Relaxed structures: Fm-3m Pt(100) on P4/nmm SmSF(001)

2 cells of Pt(100) on 1 of SmSF(001), with [010] along [100]; the film is strained by −1.8% and −1.8% in the plane and +2.7% along its normal. The learned potential PET-MAD placed the film on the substrate, for up to three pairs of terminations. DFT then relaxed up to 6 Å on each side of the interface, with the rest of the substrate held and the rest of the film rigid, and the same atoms of each slab alone.

The interface (6 F, 12 Pt, 6 S and 6 Sm atoms), relaxed in r2SCAN+rVV10:
30
Lattice="3.8662 0 0 0 3.8662 0 0 0 44.8" pbc="T T F"
S 1.939 0.001 7.287
Sm 0.008 1.929 8.216
F 0.007 0 9.721
F 1.937 1.933 9.721
Sm 1.931 0 11.244
S 0 1.933 12.049
S 1.933 0 14.068
Sm 0 1.933 14.926
F 0 0 16.485
F 1.933 1.933 16.485
Sm 1.933 0 18.044
S 0 1.933 18.903
S 1.933 0 20.922
Sm 0 1.933 21.778
F 0 0 23.337
F 1.933 1.933 23.337
Sm 1.933 0.001 24.894
S 0 1.933 25.752
Pt 0.999 0.932 27.674
Pt 2.865 2.932 27.674
Pt 2.896 0.963 29.713
Pt 0.969 2.902 29.713
Pt 0.965 0.967 31.707
Pt 2.899 2.898 31.707
Pt 2.898 0.965 33.699
Pt 0.965 2.898 33.699
Pt 0.963 0.964 35.712
Pt 2.897 2.897 35.712
Pt 2.895 0.964 37.675
Pt 0.962 2.897 37.675

The slab of P4/nmm SmSF(001) alone (6 F, 6 S and 6 Sm atoms), relaxed in r2SCAN+rVV10:
18
Lattice="3.8662 0 0 0 3.8662 0 0 0 32" pbc="T T F"
S 1.939 0.001 6.796
Sm 0.008 1.929 7.725
F 0.007 0 9.23
F 1.937 1.933 9.23
Sm 1.931 0 10.754
S 0 1.933 11.558
S 1.933 0 13.577
Sm 0 1.933 14.435
F 0 0 15.994
F 1.933 1.933 15.994
Sm 1.933 0 17.553
S 0 1.933 18.412
S 1.933 0 20.431
Sm 0 1.933 21.287
F 0 0 22.837
F 1.933 1.935 22.837
Sm 1.933 0.002 24.387
S 0 1.935 25.336

The strained slab of Fm-3m Pt(100) alone (12 Pt atoms), relaxed in r2SCAN+rVV10:
12
Lattice="3.8662 0 0 0 3.8662 0 0 0 23.04" pbc="T T F"
Pt 0.964 0.966 6.576
Pt 2.898 2.899 6.576
Pt 2.898 0.965 8.53
Pt 0.965 2.899 8.53
Pt 0.965 0.966 10.525
Pt 2.899 2.899 10.525
Pt 2.899 0.966 12.522
Pt 0.966 2.899 12.522
Pt 0.965 0.964 14.536
Pt 2.898 2.898 14.536
Pt 2.897 0.964 16.499
Pt 0.964 2.897 16.499
